Relaxed crystal structures

Li2MgAl (Fm-3m), relaxed in r2SCAN:
{"group": "Fm-3m", "cell": {"a": 6.497}, "sites": [["Li", "8c", 0.25, 0.25, 0.25], ["Mg", "4b", 0.5, 0.5, 0.5], ["Al", "4a", 0, 0, 0]]}

MgAlB2 (R3m), relaxed in r2SCAN:
{"group": "R3m", "cell": {"a": 3.058, "c": 16.912}, "sites": [["B", "3a", 0, 0, 0.3333], ["B", "3a", 0, 0, 0.6663], ["Mg", "3a", 0, 0, 0.1041], ["Al", "3a", 0, 0, 0.9097]]}

BeAlB2 (R3m), relaxed in r2SCAN:
{"group": "R3m", "cell": {"a": 2.934, "c": 14.825}, "sites": [["B", "3a", 0, 0, 0.3363], ["B", "3a", 0, 0, 0.6666], ["Be", "3a", 0, 0, 0.0815], ["Al", "3a", 0, 0, 0.8831]]}

BeAlB2 (P6mm), relaxed in r2SCAN:
{"group": "P6mm", "cell": {"a": 2.975, "c": 5.174}, "sites": [["B", "2b", "1/3", "2/3", 0], ["Be", "1a", 0, 0, 0.2239], ["Al", "1a", 0, 0, 0.6779]]}

BeAlB2 (P3m1), relaxed in r2SCAN:
{"group": "P3m1", "cell": {"a": 2.977, "c": 4.902}, "sites": [["B", "1b", "1/3", "2/3", 1.0227], ["B", "1c", "2/3", "1/3", -0.025], ["Be", "1a", 0, 0, 0.2053], ["Al", "1b", "1/3", "2/3", 0.586]]}

LiAlB2 (R3m), relaxed in r2SCAN:
{"group": "R3m", "cell": {"a": 3.004, "c": 16.986}, "sites": [["B", "3a", 0, 0, 0.3327], ["B", "3a", 0, 0, 0.6666], ["Li", "3a", 0, 0, 0.0965], ["Al", "3a", 0, 0, 0.9118]]}

Li2AlB (F-43m), relaxed in r2SCAN:
{"group": "F-43m", "cell": {"a": 5.544}, "sites": [["Li", "4a", 0, 0, 0], ["Li", "4c", 0.25, 0.25, 0.25], ["B", "4b", 0.5, 0.5, 0.5], ["Al", "4d", 0.75, 0.75, 0.75]]}

ScAlB2 (R3m), relaxed in r2SCAN:
{"group": "R3m", "cell": {"a": 3.098, "c": 17.13}, "sites": [["B", "3a", 0, 0, 0.3333], ["B", "3a", 0, 0, 0.6729], ["Sc", "3a", 0, 0, 0.1042], ["Al", "3a", 0, 0, 0.9128]]}

BeAlB2 (R3m), relaxed in r2SCAN:
{"group": "R3m", "cell": {"a": 2.987, "c": 15.329}, "sites": [["B", "3a", 0, 0, 0.011], ["Al", "3a", 0, 0, 0.198], ["B", "3a", 0, 0, 0.3398], ["Be", "3a", 0, 0, 0.7389]]}

Be2AlB (I4mm), relaxed in r2SCAN:
{"group": "I4mm", "cell": {"a": 3.216, "c": 7.779}, "sites": [["Be", "4b", 0, 0.5, 0], ["B", "2a", 0, 0, 0.1312], ["Al", "2a", 0, 0, 0.7318]]}
